Relaxed structures: amorphous SiO2/HfO2 with an oxide layer of 75% Sn and 25% Po

Each slab has the added oxide between SiO2 below and HfO2 above. Learned potentials melted, quenched and relaxed it. DFT then relaxed only its middle, for up to 12 steps.

A slab (Hf24O112Po2Si24Sn6), relaxed in r2SCAN:
168
Lattice="10.5 0 0 0 10.5 0 0 0 29" pbc="T T F"
O 0.84 8.941 5.005
O 9.098 7.178 5.247
O 5.346 7.885 5.324
O 3.725 9.862 5.268
O 8.989 4.465 5.51
O 6.382 10.398 5.459
O 1.665 0.791 5.572
O 8.192 1.866 5.665
O 2.261 3.598 5.736
O 4.191 5.452 5.7
O 6.791 5.821 5.725
Si 2.143 9.735 5.709
Si 9.937 8.491 5.784
Si 5.168 9.394 5.892
O 8.937 9.77 5.874
Si 8.383 5.905 5.994
Si 5.375 6.476 6.123
Si 7.77 0.373 6.173
Si 1.586 2.216 6.334
Si 9.028 3.075 6.361
O 0.037 2.566 6.54
Si 2.922 4.879 6.528
O 1.899 6.135 6.767
O 2.336 8.826 7.07
O 10.449 7.977 7.239
Si 1.474 7.513 7.547
O 5.347 9.317 7.52
O 8.534 5.994 7.619
O 2.355 1.893 7.72
O 5.153 6.781 7.72
O 7.542 0.557 7.768
O 8.458 3.424 7.859
O 3.437 4.273 7.959
Si 5.214 8.133 8.635
Si 8.52 4.809 8.73
Si 2.932 2.97 8.774
O 9.775 0.527 9.151
O 1.529 7.363 9.154
Si 8.141 0.513 9.26
O 3.972 8.661 9.477
O 9.922 4.936 9.591
O 1.914 10.341 9.618
O 4.113 2.365 9.65
O 6.371 7.799 9.714
O 1.68 3.232 9.776
O 7.337 4.902 9.835
O 7.507 1.742 10.069
Si 0.41 0.052 10.195
O 7.772 9.761 10.201
Si 3.143 9.608 10.448
Si 1.134 7.838 10.659
O 0.017 9.047 10.733
Si 6.881 8.678 10.988
O 3.908 0.299 11.185
Si 4.122 1.896 11.209
Si 10.258 5.225 11.165
O 0.536 1.272 11.311
Si 1.326 2.723 11.274
O 0.759 6.481 11.429
O 2.414 8.513 11.425
Si 7.518 4.87 11.472
Si 7.098 2.072 11.598
O 5.526 2.463 11.695
O 8.88 5.677 11.85
O 7.955 3.378 11.945
O 0.445 3.926 11.877
O 5.585 9.08 11.934
O 2.797 2.515 11.996
O 6.215 5.304 12.267
O 7.634 8.04 12.305
O 7.375 0.934 12.684
Si 6.324 8.45 13.303
O 4.524 1.231 13.759
O 5.469 7.252 13.961
O 1.017 2.083 14.223
Po 2.761 6.305 14.165
Sn 6.163 5.379 14.26
O 1.658 9.962 14.321
Po 10.159 0.556 14.401
Sn 6.405 0.966 14.457
Sn 2.774 1.164 14.514
O 6.652 9.504 14.463
O 6.6 3.483 14.833
O 0.968 5.648 14.803
O 7.987 6.025 14.847
O 4.189 5.026 14.86
O 8.407 1.507 15.106
O 2.917 7.686 15.556
Hf 9.68 6.093 15.795
O 0.15 0.28 16.297
O 3.115 0.486 16.337
O 0.097 7.899 16.302
Hf 1.811 9.171 16.295
O 6.034 1.193 16.404
Sn 7.787 2.959 16.35
O 9.488 4.144 16.447
O 8.767 6.392 17.692
Hf 4.661 0.526 17.778
O 3.443 9.065 17.79
O 8.826 2.178 17.949
O 6.599 3.359 17.877
O 3.973 2.525 18.104
O 0.741 5.837 18.116
O 3.599 5.971 18.077
O 6.089 6.079 18.057
O 5.938 9.35 18.135
O 8.895 9.515 18.129
O 0.96 2.429 18.151
O 0.973 9.454 18.194
Sn 10.263 4.058 18.363
Hf 10.047 7.8 18.406
Hf 10.129 0.653 18.453
Hf 4.846 4.333 18.474
Sn 4.814 7.641 18.462
O 3.434 0.564 19.532
Hf 7.542 6.045 19.497
Hf 2.416 2.399 19.592
Hf 7.48 2.459 19.601
O 8.684 4.295 19.577
Hf 2.201 5.927 19.609
Hf 7.441 9.534 19.565
Hf 2.335 9.386 19.69
O 6.148 0.88 19.753
O 8.691 0.752 19.944
O 3.389 4.215 19.898
O 8.625 7.725 19.877
O 0.876 7.678 20.031
O 3.416 7.678 19.974
O 0.936 0.687 20.073
O 0.921 4.163 20.081
O 6.119 4.242 20.092
O 6.147 7.708 20.074
O 2.037 2.465 21.721
O 7.285 2.476 21.713
O 2.039 5.971 21.72
O 7.288 5.962 21.713
O 2.035 9.467 21.721
O 7.283 9.464 21.712
O 4.759 2.469 21.908
O 10.011 2.469 21.907
O 4.762 5.968 21.905
O 10.014 5.97 21.912
O 4.758 9.469 21.908
O 10.009 9.469 21.907
Hf 0.628 0.719 22.203
Hf 5.875 0.719 22.196
Hf 0.631 4.219 22.203
Hf 5.882 4.218 22.198
Hf 0.63 7.72 22.205
Hf 5.877 7.719 22.195
Hf 3.296 2.467 23.303
Hf 8.543 2.468 23.297
Hf 3.299 5.967 23.301
Hf 8.543 5.966 23.299
Hf 3.293 9.467 23.304
Hf 8.541 9.467 23.296
O 2.002 0.717 23.675
O 4.445 0.718 23.728
O 7.252 0.72 23.661
O 9.692 0.718 23.725
O 2.007 4.22 23.673
O 4.449 4.218 23.726
O 7.255 4.22 23.674
O 9.696 4.216 23.727
O 2.005 7.72 23.677
O 4.447 7.717 23.724
O 7.253 7.716 23.665
O 9.693 7.72 23.728

A slab (Hf24O112Po2Si24Sn6), relaxed in r2SCAN:
168
Lattice="10.5 0 0 0 10.5 0 0 0 30" pbc="T T F"
O 9.739 0.756 5.474
O 1.187 9.284 5.604
O 9.006 8.667 5.802
O 8.738 3.546 5.901
O 8.251 6.157 5.886
Si 10.173 9.781 6.06
O 3.973 8.956 6.203
O 6.047 0.08 6.319
O 2.245 6.961 6.261
Si 9.345 2.083 6.385
O 5.645 2.652 6.411
O 3.972 4.904 6.41
O 6.487 8.022 6.472
Si 2.411 8.58 6.476
Si 8.047 7.609 6.599
Si 8.325 4.835 6.823
O 3.032 2.526 6.928
Si 5.438 9.182 6.878
Si 4.377 3.445 7.042
Si 6.451 1.424 7.123
O 0.265 2.458 7.051
O 8.058 1.578 7.245
Si 2.793 5.747 7.189
Si 1.647 2.975 7.683
O 1.712 4.614 7.661
O 6.914 4.845 7.669
O 10.213 9.863 7.681
O 9.506 5.06 7.935
O 2.159 9.079 8.011
O 8.411 7.379 8.208
O 3.34 6.514 8.502
O 5.422 9.258 8.522
O 4.755 3.789 8.602
O 0.404 7.352 8.605
Si 0.667 8.96 8.625
O 5.941 1.275 8.656
Si 9.608 6.411 8.834
O 1.731 2.239 9.112
Si 6.05 4.673 9.05
Si 6.158 10.368 9.488
O 5.512 5.968 9.814
O 7.77 10.484 9.787
O 7.095 3.881 9.981
Si 3.952 6.433 10.004
O 9.675 1.921 10.056
O 0.58 9.456 10.143
Si 0.743 2.265 10.401
O 9.323 6.209 10.405
Si 8.56 0.982 10.801
O 2.977 5.454 10.837
O 4.185 7.76 10.907
O 5.578 9.974 10.949
O 0.861 3.773 10.962
O 1.233 1.131 11.444
Si 6.924 3.459 11.528
O 7.506 1.935 11.638
Si 0.49 10.186 11.593
Si 5.367 8.546 11.736
O 9.384 0.019 11.838
Si 2.008 4.565 11.781
O 5.375 3.795 11.864
O 6.828 7.734 11.907
Sn 8.213 6.321 11.991
O 7.748 4.493 12.449
O 2.916 3.461 12.541
O 1.243 5.541 12.814
O 1.077 9.296 12.764
Si 4.396 3.709 13.162
O 4.858 8.889 13.217
O 9.407 6.402 13.553
O 10.091 3.674 13.739
O 5.068 2.411 13.864
Si 0.058 5.252 13.902
Po 2.751 8.813 14.029
O 4.235 4.973 14.181
O 2.879 0.293 14.27
Po 7.58 9.485 14.609
O 8.9 0.641 14.8
Sn 4.232 1.347 15.21
Sn 9.322 2.584 15.188
O 6.093 0.149 15.409
O 0.77 5.45 15.357
O 1.303 8.859 15.686
O 8.756 4.58 15.902
O 3.86 8.697 15.914
O 6.614 8.024 15.988
O 0.334 1.744 16.126
O 3.243 2.889 16.13
O 5.988 4.27 16.129
O 8.92 8.965 16.072
Sn 4.069 4.736 16.175
Hf 0.001 10.304 16.435
O 7.819 2.531 16.736
Si 7.407 4.188 16.821
Hf 5.383 9.466 17.004
O 4.367 0.815 17.128
Sn 10.451 5.149 17.134
O 3.229 6.291 17.099
Hf 2.431 8.253 17.389
Hf 8.019 7.562 17.507
O 9.907 6.983 17.559
O 7.45 5.528 17.843
O 1.293 9.87 18.039
O 9.494 0.23 18.14
O 4.085 4.119 18.244
O 7.015 9.256 18.222
Hf 3.354 2.244 18.28
O 9.668 3.671 18.293
O 1.39 4.729 18.4
O 4.033 9.078 18.409
Hf 8.574 1.921 18.666
O 7.139 3.39 19.131
O 1.654 1.949 19.278
Hf 3.123 5.624 19.292
O 2.214 7.447 19.259
O 7.779 7.328 19.609
O 4.532 1.834 19.741
Hf 0.544 0.162 19.846
O 7.259 0.95 19.858
Hf 7.486 5.322 19.99
O 4.597 6.756 20.008
Sn 0.464 3.626 20.053
O 9.868 1.914 20.221
Hf 7.461 9.306 20.236
Hf 3.797 8.532 20.352
Hf 6.109 2.461 20.606
O 9.23 4.729 20.726
O 2.169 9.845 20.742
O 9.345 9.792 20.727
O 5.862 4.515 20.846
O 2.124 4.58 20.757
O 5.567 9.562 20.798
O 0.421 3.215 22.437
O 3.946 3.216 22.44
O 7.434 3.213 22.443
O 0.436 8.465 22.435
O 3.956 8.467 22.433
O 7.446 8.464 22.438
O 0.437 0.493 22.628
O 3.942 0.494 22.626
O 7.44 0.494 22.635
O 0.439 5.741 22.635
O 3.944 5.742 22.636
O 7.44 5.744 22.641
Hf 2.189 4.635 22.92
Hf 5.692 4.629 22.929
Hf 9.186 4.628 22.926
Hf 2.191 9.884 22.913
Hf 5.692 9.88 22.916
Hf 9.188 9.879 22.919
Hf 0.433 1.966 24.02
Hf 3.938 1.965 24.021
Hf 7.436 1.966 24.028
Hf 0.442 7.218 24.021
Hf 3.947 7.22 24.02
Hf 7.445 7.22 24.027
O 2.187 0.825 24.438
O 5.684 0.82 24.444
O 9.189 0.82 24.446
O 2.181 3.265 24.387
O 5.686 3.263 24.405
O 9.18 3.263 24.404
O 2.193 6.078 24.444
O 9.195 6.073 24.45
O 2.197 8.518 24.384
O 5.697 8.516 24.396
O 9.193 8.515 24.398
O 5.691 6.074 24.452

A slab (Hf24O112Po2Si24Sn6), relaxed in r2SCAN:
168
Lattice="10.5 0 0 0 10.5 0 0 0 29" pbc="T T F"
O 0.157 7.94 5.147
O 8.508 2.124 5.179
O 2.84 7.321 5.229
O 8 7.351 5.19
O 0.565 1.267 5.334
O 2.162 9.77 5.343
O 5.884 2.443 5.419
O 5.411 6.386 5.394
O 7.429 4.682 5.548
O 9.048 9.944 5.545
O 3.276 1.653 5.55
Si 1.643 8.293 5.726
Si 9.534 1 5.812
Si 9.2 8.319 5.796
Si 7.337 3.072 5.853
Si 6.974 6.236 5.866
Si 1.981 0.748 5.959
Si 3.934 6.487 6.089
O 3.195 5.057 6.314
Si 4.66 1.943 6.369
O 4.979 0.571 7.184
O 1.437 8.235 7.323
O 9.583 1.3 7.416
O 9.196 7.953 7.399
O 7.467 2.858 7.461
O 4.41 3.12 7.458
O 7.012 6.582 7.467
O 4.149 7.168 7.53
O 1.915 0.639 7.604
Si 3.121 4.091 7.602
O 1.792 3.168 7.734
O 7.395 0.229 8.031
Si 8.22 1.629 8.219
Si 5.835 0.018 8.437
Si 8.152 7.243 8.427
Si 1.863 1.843 8.696
O 3.573 4.986 8.822
O 5.337 9.046 8.82
Si 4.106 8.009 8.923
Si 1.289 8.59 8.873
O 9.098 6.11 9.194
O 2.822 8.986 9.241
O 0.277 9.68 9.533
O 7.605 8.232 9.558
O 5.727 1.048 9.689
O 0.557 2.059 9.666
O 0.932 7.257 9.716
O 3.021 1.649 9.811
O 8.496 1.892 9.756
O 0.992 4.782 10.035
Si 10.428 6.02 10.146
O 3.993 7.129 10.335
Sn 2.933 5.236 10.57
Si 9.822 1.959 10.665
Si 7.608 8.591 11.156
Si 10.46 9.646 11.156
Si 6.085 0.945 11.26
Si 3.301 2.012 11.397
O 6.861 10.021 11.447
O 3.512 3.608 11.491
O 9.189 8.739 11.513
O 10.031 0.657 11.609
O 9.396 3.163 11.718
O 10.038 6.038 11.721
O 4.624 1.223 11.948
O 6.96 2.156 11.894
O 6.924 7.368 11.909
O 1.328 9.295 11.956
O 2.272 6.226 12.13
Sn 2.913 8.098 12.077
O 2.073 1.594 12.378
O 7.313 4.795 12.382
Si 7.913 3.314 12.541
O 4.414 9.152 12.682
Po 0.63 4.602 12.82
O 5.041 5.882 13.037
Si 6.67 6.191 13.016
Sn 1.371 0.672 13.981
O 8.118 2.902 14.071
O 2.439 4.552 14.126
O 9.887 4.858 14.245
O 2.689 7.785 14.165
O 7.202 6.676 14.427
Sn 3.724 6.064 14.508
O 0.19 9.784 14.65
Sn 4.338 9.151 14.694
O 0.957 2.334 14.949
Po 5.919 1.934 14.992
O 5.817 10.442 14.99
O 2.757 10.292 15.179
O 4.918 7.437 15.522
Hf 9.146 3.635 15.838
O 4.121 2.179 16.036
Hf 2.323 3.527 15.958
Sn 1.248 8.86 16.106
O 7.47 1.839 16.215
O 0.649 6.994 16.168
O 8.098 5.07 16.34
O 3.472 5.28 16.302
Hf 7.092 6.833 16.481
O 0.589 4.449 16.571
O 8.501 7.964 17.23
O 2.864 8.412 17.312
Si 0.641 5.917 17.361
O 5.8 5.656 17.538
O 5.737 8.129 17.749
O 9.119 2.99 17.807
O 0.551 9.569 17.811
O 2.561 3.105 17.874
Hf 4.123 6.766 17.853
O 5.871 2.999 18.008
Hf 7.554 1.697 18.306
Hf 4.17 1.833 18.26
O 2.001 5.951 18.294
O 9.975 5.924 18.455
O 5.769 0.512 18.555
O 8.463 0.037 18.745
O 2.958 0.449 18.943
Hf 9.279 8.757 18.875
Hf 2.188 9.202 19.214
Hf 9.222 4.316 19.426
Hf 5.938 4.508 19.364
Hf 5.88 9.194 19.375
Hf 2.419 4.308 19.508
O 4.156 5.548 19.485
O 7.601 5.448 19.574
O 4.022 8.277 19.742
O 7.601 2.892 19.927
O 4.047 2.99 19.918
O 0.603 3.516 19.887
O 0.53 8.262 19.933
O 7.548 8.274 19.91
O 9.314 4.214 21.548
O 5.813 9.469 21.548
O 9.31 9.464 21.549
O 2.315 4.213 21.553
O 5.812 4.22 21.55
O 2.316 9.461 21.552
O 2.313 1.684 21.744
O 5.813 1.692 21.743
O 9.314 1.687 21.745
O 2.313 6.934 21.746
O 5.813 6.942 21.749
O 9.313 6.937 21.739
Hf 0.564 2.801 22.034
Hf 4.062 2.804 22.034
Hf 7.564 2.805 22.031
Hf 0.564 8.05 22.031
Hf 4.062 8.053 22.036
Hf 7.564 8.055 22.032
Hf 2.313 0.215 23.136
Hf 5.813 0.218 23.133
Hf 9.312 0.216 23.134
Hf 2.312 5.464 23.138
Hf 5.812 5.468 23.137
Hf 9.313 5.467 23.131
O 0.563 4.171 23.505
O 4.064 4.172 23.509
O 7.563 4.173 23.505
O 0.561 9.421 23.503
O 4.064 9.422 23.509
O 7.563 9.423 23.507
O 0.563 1.362 23.563
O 4.062 1.364 23.56
O 7.562 1.365 23.558
O 0.56 6.613 23.56
O 4.061 6.614 23.564
O 7.566 6.615 23.559

A slab (Hf24O112Po2Si24Sn6), relaxed in r2SCAN:
168
Lattice="10.5 0 0 0 10.5 0 0 0 30" pbc="T T F"
O 2.934 7.616 5.308
O 2.021 5.082 5.462
O 2.283 10.496 5.676
O 10.009 3.853 5.827
O 4.697 5.555 5.866
Si 3.159 6.142 5.992
O 1.854 2.555 6.082
O 7.084 4.106 6.083
Si 2.674 8.983 6.19
Si 1.091 3.98 6.26
O 6.705 0.15 6.441
O 4.266 1.364 6.648
O 9.384 10.019 6.637
Si 2.622 1.268 6.66
Si 8.585 3.684 6.673
Si 6.032 5.204 6.756
O 4.204 9.258 6.768
Si 5.177 0.056 7.047
O 8.49 2.088 7.017
O 6.965 6.523 7.01
O 1.292 8.655 7.022
Si 8.154 0.487 7.168
O 9.471 7.399 7.24
Si 10.236 8.835 7.433
O 2.877 6.383 7.579
O 1.141 4.42 7.827
O 8.774 4.814 7.854
Si 8.352 6.4 7.872
O 2.164 1.002 8.22
O 5.543 4.683 8.23
Si 2.068 5.465 8.643
O 5.476 10.496 8.61
O 8.065 0.122 8.746
O 10.206 9.215 9.014
O 3.192 4.523 9.369
O 8.172 6.748 9.42
Si 4.672 5.197 9.513
O 4.465 6.829 9.493
O 2.962 9.147 9.466
Si 2.587 0.262 9.594
O 1.808 6.665 9.754
Si 9.036 10.006 9.867
Si 3.15 7.624 10.053
Si 5.354 0.55 10.158
O 3.828 1.132 10.174
O 1.373 0.311 10.651
O 9.368 0.837 10.695
O 6.468 1.573 10.684
O 5.303 4.797 10.929
Si 8.293 7.259 10.941
O 8.359 8.892 10.865
O 5.222 9.856 11.308
Sn 8.223 2.198 11.528
O 7.674 4.064 11.645
O 3.573 7.789 11.638
O 7.019 6.663 11.737
O 9.598 6.683 11.719
O 0.995 8.393 11.775
Si 6.503 5.12 11.982
Si 1.299 9.96 12.012
Si 4.11 9.17 12.268
O 9.908 2.745 12.529
Si 0.366 7.147 12.598
O 2.797 10.077 12.645
O 1.43 5.966 12.867
O 0.086 10.406 12.947
O 7.956 1.015 13.187
O 5.965 5.042 13.496
O 4.857 9.066 13.722
Si 9.304 0.345 13.787
Si 10.123 2.995 14.089
O 10.419 7.622 14.11
Po 5.689 0.932 14.365
O 1.086 3.521 14.459
Sn 2.031 5.285 14.599
O 8.677 9.562 14.572
O 10.042 1.404 14.825
O 8.84 3.693 14.782
O 3.685 4.219 14.92
O 3.842 1.352 14.958
Si 9.725 8.533 15.25
Sn 5.522 4.963 15.393
O 2.851 7.112 15.376
Sn 4.393 8.412 15.548
O 6.089 2.761 15.561
O 5.745 6.986 15.872
O 5.873 10.126 15.856
O 0.307 9.456 16.039
O 9.101 7.48 16.332
O 7.271 5.094 16.432
O 1.133 5.303 16.409
Hf 3.74 2.631 16.478
Sn 8.02 3.127 16.489
Hf 0.416 0.878 16.821
O 2.171 1.644 17.136
O 7.746 1.158 17.219
O 9.844 2.458 17.154
Sn 7.358 6.976 17.21
O 4.566 4.451 17.261
Po 1.035 7.06 17.28
O 3.903 9.105 17.286
O 4.749 1.466 17.87
Hf 6.306 0.06 18.042
O 6.967 8.71 17.973
O 7.958 3.574 18.485
O 10.389 0.368 18.701
O 0.063 6.164 18.836
O 2.486 6.862 18.75
Hf 8.87 1.744 19.08
O 2.79 3.35 19.068
O 7.746 6.462 19.137
Hf 4.211 4.998 19.208
Hf 3.771 8.514 19.193
O 5.073 6.858 19.259
Hf 3.419 1.427 19.413
O 2.485 10.164 19.434
O 10.272 3.279 19.499
Hf 9.025 4.917 19.564
O 7.136 0.849 19.718
O 5.444 3.81 19.998
O 5.372 9.454 19.957
O 0.343 8.523 20.388
Hf 1.355 3.615 20.576
Hf 6.602 7.624 20.591
Hf 1.274 6.863 20.654
Hf 0.659 10.415 20.714
O 2.728 5.183 20.78
O 1.929 1.692 20.936
O 4.566 1.333 20.991
O 9.596 1.319 20.976
O 3.081 8.061 21.021
O 7.748 9.111 21.091
O 8.001 4.393 21.171
O 0.003 5.224 21.161
Hf 6.24 0.04 21.709
Hf 6.129 3.773 21.873
O 5.197 5.658 21.945
O 7.659 6.821 22.193
O 7.002 1.96 22.259
O 5.626 8.362 22.479
O 2.099 10.17 22.477
O 1.734 3.526 22.602
O 1.952 6.786 22.617
O 10.109 10.145 22.601
Hf 3.31 1.534 22.739
Hf 8.916 1.391 22.891
O 4.358 3.352 22.892
Hf 3.253 5.147 22.917
Hf 8.949 5.214 22.857
O 9.995 7.004 22.855
Hf 3.541 8.571 22.926
O 9.604 3.31 23.096
O 4.537 10.495 23.164
Hf 8.612 8.513 23.262
O 7.609 10.307 23.26
O 7.04 4.726 23.637
Hf 6.166 6.59 23.715
O 4.171 6.737 23.977
Hf 0.917 10.243 24.19
Hf 0.741 3.359 24.297
Hf 0.856 6.897 24.316
O 2.129 1.575 24.402
O 10.125 1.393 24.584
O 2.122 5.001 24.625
O 10.145 5.184 24.637
O 2.21 8.622 24.556
O 7.442 7.717 24.667
O 10.183 8.654 24.741

A slab (Hf24O112Po2Si24Sn6), relaxed in r2SCAN:
168
Lattice="10.5 0 0 0 10.5 0 0 0 30" pbc="T T F"
O 0.076 7.246 5.419
O 2.615 6.814 5.595
O 7.717 6.801 5.948
O 3.907 4.44 5.999
O 5.443 2.107 6.085
O 6.523 4.466 6.136
O 1.752 9.341 6.06
O 3.986 0.092 6.245
O 5.176 6.732 6.237
Si 1.427 7.761 6.17
Si 9.23 7.217 6.348
Si 3.738 6.014 6.427
O 6.92 10.473 6.431
O 9.103 8.836 6.534
Si 5.208 3.607 6.562
Si 6.545 5.991 6.704
Si 5.449 0.635 6.765
Si 2.524 10.424 6.992
O 1.488 1.186 7.218
Si 8.323 10.082 7.201
O 9.348 0.839 7.403
O 10.342 3.313 7.432
O 9.539 5.99 7.392
O 1.266 7.563 7.787
Si 0.108 1.765 7.913
O 3.376 6.123 8.012
O 5.057 3.62 8.179
Si 10.142 4.735 8.213
O 5.37 0.556 8.384
O 6.45 5.825 8.355
O 2.964 9.984 8.511
O 7.96 9.428 8.628
O 1.083 5.178 8.823
Si 2.001 6.512 8.783
Si 5.653 4.68 9.242
Si 4.172 0.146 9.39
O 9.216 4.293 9.445
O 10.483 1.954 9.573
Si 6.992 9.341 9.987
O 5.316 9.473 10.046
O 6.397 3.661 10.213
O 4.82 5.686 10.242
O 2.423 6.777 10.327
Si 9.782 3.152 10.48
O 3.609 1.025 10.572
O 7.407 7.929 10.723
O 7.617 0.077 10.865
Si 3.662 6.196 11.275
O 8.453 2.815 11.369
O 0.298 3.878 11.525
O 7.931 5.366 11.493
Si 7.241 3.898 11.553
Si 7.962 6.957 11.89
Si 4.088 1.005 12.142
O 5.694 1.297 12.159
O 3.431 4.93 12.23
O 9.58 7.071 12.159
Si 7.078 0.476 12.324
O 3.939 7.493 12.258
Sn 10.223 5.301 12.745
O 3.337 2.238 12.812
O 3.754 10.076 12.802
O 6.36 3.839 12.886
O 6.715 9.608 13.068
O 8.181 1.21 13.282
O 7.173 6.979 13.299
Sn 4.49 3.702 13.426
Si 3.669 8.59 13.408
O 1.234 5.839 13.815
O 9.141 4.371 14.142
O 2.315 8.482 14.305
O 9.956 10.129 14.488
O 4.806 8.324 14.626
Sn 6.806 8.416 14.558
Si 8.758 0.653 14.673
O 4.898 2.036 14.867
O 3.978 4.768 15.015
Sn 2.021 4.799 15.224
O 1.317 3.001 15.26
O 7.402 0.189 15.534
O 9.319 1.982 15.54
Si 8.755 3.619 15.468
Sn 0.884 9.145 15.531
O 7.155 3.392 15.629
O 10.279 7.516 15.692
O 7.639 7.67 16.142
Po 6.123 1.791 16.317
O 1.524 0.324 16.541
Po 3.857 7.481 16.658
Sn 0.554 2.058 16.779
Si 9.132 7.874 16.794
O 9.423 4.129 16.851
O 2.092 5.632 16.984
O 2.213 8.554 17.108
O 9.486 9.432 17.152
O 5.024 8.961 17.303
O 9.322 7.019 18.172
O 1.249 3.078 18.304
O 0.002 1.007 18.538
O 7.095 3.517 18.526
O 3.892 0.901 18.553
O 3.905 3.671 18.647
O 4.06 6.325 18.564
Hf 2.038 10.22 18.602
O 7.219 0.814 18.707
Hf 8.81 4.913 18.672
O 7.056 6.03 18.675
O 7.297 8.899 18.788
Hf 2.179 4.856 18.862
Hf 5.563 4.705 19.137
Hf 5.508 9.947 19.081
Hf 9.036 9.959 19.109
O 0.269 5.345 19.175
O 0.622 8.982 19.35
O 3.418 9.071 19.471
O 9.131 3.314 19.991
Hf 0.067 7.187 20.127
Hf 3.788 2.191 20.166
Hf 7.339 2.176 20.165
Hf 0.412 2.308 20.183
Hf 7.314 7.427 20.181
Hf 3.915 7.402 20.319
O 1.986 0.847 20.467
O 2.09 6.391 20.503
O 5.601 8.535 20.538
O 5.571 3.293 20.559
O 2.101 3.47 20.551
O 8.858 5.99 20.647
O 9.008 8.521 20.565
O 5.463 0.794 20.678
O 9.03 0.849 20.685
O 5.481 6.002 20.717
O 7.258 1.949 22.334
O 0.261 1.954 22.337
O 3.752 1.953 22.337
O 0.265 7.201 22.318
O 3.748 7.201 22.319
O 7.258 7.195 22.316
O 0.26 4.671 22.53
O 3.76 4.672 22.53
O 7.259 4.666 22.52
O 0.263 9.925 22.52
O 3.758 9.926 22.52
O 7.26 9.921 22.513
Hf 2.01 0.544 22.817
Hf 5.51 0.539 22.812
Hf 9.011 0.538 22.813
Hf 2.009 5.789 22.808
Hf 5.51 5.783 22.804
Hf 9.01 5.782 22.804
Hf 0.26 3.202 23.924
Hf 3.759 3.202 23.923
Hf 7.26 3.2 23.92
Hf 0.262 8.449 23.904
Hf 7.26 8.447 23.899
Hf 3.758 8.45 23.905
O 2.009 1.906 24.299
O 5.51 1.903 24.29
O 9.009 1.901 24.292
O 5.513 4.348 24.342
O 9.006 4.347 24.341
O 2.01 4.351 24.343
O 2.008 7.156 24.283
O 5.508 7.154 24.27
O 9.011 7.151 24.272
O 2.01 9.599 24.336
O 5.512 9.594 24.331
O 9.008 9.592 24.329
